Relaxed structures: GaAs0.125P0.625Sb0.25/GaAs on GaAs(110)

Each layer is strained to the substrate's lattice, and an alloy is one quasirandom cell.

A superlattice of the two layers (As36Ga64P20Sb8), relaxed in r2SCAN:
128
Lattice="7.9917 0 0 0 11.302 0 0 0 31.8674" pbc="T T T"
Ga 3.996 5.516 0.912
Ga 4.158 11.264 0.868
Ga 7.876 0.104 0.992
P 1.959 4.252 1.019
P 6.027 4.256 0.995
Ga 7.986 5.639 1.021
Sb 1.972 9.891 0.957
P 6.062 9.889 1.002
Sb 4.016 1.447 2.962
As 7.951 1.475 3.04
Ga 1.905 2.957 3.026
Ga 6.063 3.008 3.034
Sb 4.016 7.035 3.009
P 7.945 7.012 2.996
Ga 6.134 8.552 2.993
Ga 1.83 8.401 3.053
Ga 4.046 11.08 4.937
P 1.936 4.296 5.016
P 6.046 4.303 5.017
Ga 7.967 5.69 4.989
As 1.93 9.829 5.007
P 6.064 9.833 5.005
Ga 7.938 0.031 5.059
Ga 4.01 5.536 5.112
Sb 4.007 1.441 6.917
Ga 6.12 2.944 6.945
Ga 1.991 8.281 6.896
P 7.947 1.476 6.951
Ga 1.837 2.905 6.955
P 4.028 7.014 6.953
P 7.975 7.02 6.951
Ga 6.032 8.421 6.953
Ga 3.996 5.555 8.823
Ga 7.879 0.121 8.882
P 1.939 4.288 8.9
P 6.04 4.294 8.91
Ga 7.982 5.688 8.93
P 6.093 9.844 8.905
Sb 1.956 9.855 8.944
Ga 4.169 11.174 8.944
As 7.948 1.482 10.942
Ga 1.904 2.969 10.902
Ga 6.066 3.029 10.943
P 7.947 7.004 10.939
Ga 6.15 8.539 10.909
Sb 4.02 1.453 10.964
Sb 4.021 7.027 10.96
Ga 1.826 8.387 11.049
P 1.934 4.292 12.901
Ga 7.977 5.692 12.93
P 6.069 9.831 12.904
Ga 4.051 11.069 12.929
Ga 7.939 0.033 12.968
P 6.05 4.294 12.956
As 1.928 9.842 12.981
Ga 4.001 5.53 13.074
Ga 1.852 2.872 14.798
Ga 6.128 2.875 14.842
Ga 6.008 8.405 14.833
Sb 3.995 1.409 14.912
P 7.981 1.424 14.886
P 4.001 7.049 14.902
P 7.989 7.054 14.886
Ga 1.989 8.374 14.929
Ga 7.991 0.017 16.817
As 1.978 4.271 16.823
Ga 3.999 5.683 16.831
Ga 7.988 5.705 16.845
As 6.014 9.846 16.843
As 6.012 4.274 16.852
As 1.975 9.847 16.892
Ga 3.994 11.217 17.005
As 0.001 1.413 18.834
Ga 1.995 2.839 18.832
Ga 5.997 2.834 18.844
As 3.995 1.416 18.917
As 0.001 7.058 18.883
As 3.993 7.066 18.858
Ga 1.985 8.474 18.898
Ga 6.005 8.469 18.87
Ga -0.001 0.009 20.851
Ga 3.996 0.015 20.907
As 2 4.23 20.856
As 5.991 4.23 20.858
Ga 3.997 5.648 20.852
Ga 7.991 5.635 20.868
As 2 9.901 20.876
As 5.991 9.896 20.865
As 3.998 1.423 22.892
As 7.99 1.418 22.857
Ga 1.997 2.83 22.872
Ga 5.995 2.832 22.868
As 0 7.058 22.861
As 3.997 7.06 22.852
Ga 1.996 8.472 22.857
Ga 5.996 8.476 22.865
As 1.996 9.891 24.841
Ga 0.001 0.002 24.856
As 1.996 4.243 24.879
As 5.997 4.241 24.87
Ga 0 5.659 24.87
Ga 3.998 5.654 24.855
As 5.997 9.886 24.873
Ga 3.997 11.296 24.866
As 3.994 1.411 26.849
As 3.993 7.077 26.843
Ga 1.997 8.492 26.836
As 0.005 1.405 26.864
Ga 1.999 2.829 26.888
Ga 5.996 2.812 26.862
As 0.006 7.07 26.871
Ga 5.997 8.483 26.886
As 5.99 4.237 28.847
Ga 4.011 5.656 28.826
As 2.006 9.892 28.833
Ga 4 0.026 28.851
Ga 7.99 0.001 28.874
As 2.01 4.235 28.906
Ga 7.986 5.629 28.852
As 5.989 9.892 28.904
Ga 1.994 8.374 30.745
As 4.024 1.461 30.831
As 7.967 1.466 30.85
As 4.029 7.024 30.84
Ga 6.005 2.901 30.899
As 7.972 7.019 30.857
Ga 6.016 8.492 30.928
Ga 1.988 2.854 30.956
